Relaxed crystal structures

BiSb3Te6 (R3m), relaxed in optB86b-vdW:
{"group": "R3m", "cell": {"a": 4.335, "c": 61.096}, "sites": [["Bi", "3a", 0, 0, 0], ["Sb", "3a", 0, 0, 0.1022], ["Sb", "3a", 0, 0, 0.5], ["Sb", "3a", 0, 0, 0.6004], ["Te", "3a", 0, 0, 0.1946], ["Te", "3a", 0, 0, 0.2993], ["Te", "3a", 0, 0, 0.4076], ["Te", "3a", 0, 0, 0.6958], ["Te", "3a", 0, 0, 0.8011], ["Te", "3a", 0, 0, 0.9059]]}

BiSb3Te6 (Pm), relaxed in r2SCAN+rVV10:
{"group": "Pm", "cell": {"a": 7.467, "b": 4.312, "c": 10.68, "beta": 103.35}, "sites": [["Bi", "1a", 0.3993, 0, 0.198], ["Sb", "1b", 0.907, 0.5, 0.2063], ["Sb", "1a", 0.6055, 0, 0.8114], ["Sb", "1b", 0.1122, 0.5, 0.8241], ["Te", "1a", 0.0014, 0, 0.0091], ["Te", "1b", 0.5065, 0.5, 0.0052], ["Te", "1a", 0.7972, 0, 0.3671], ["Te", "1b", 0.2834, 0.5, 0.3689], ["Te", "1a", 0.2204, 0, 0.6583], ["Te", "1b", 0.7222, 0.5, 0.6536]]}
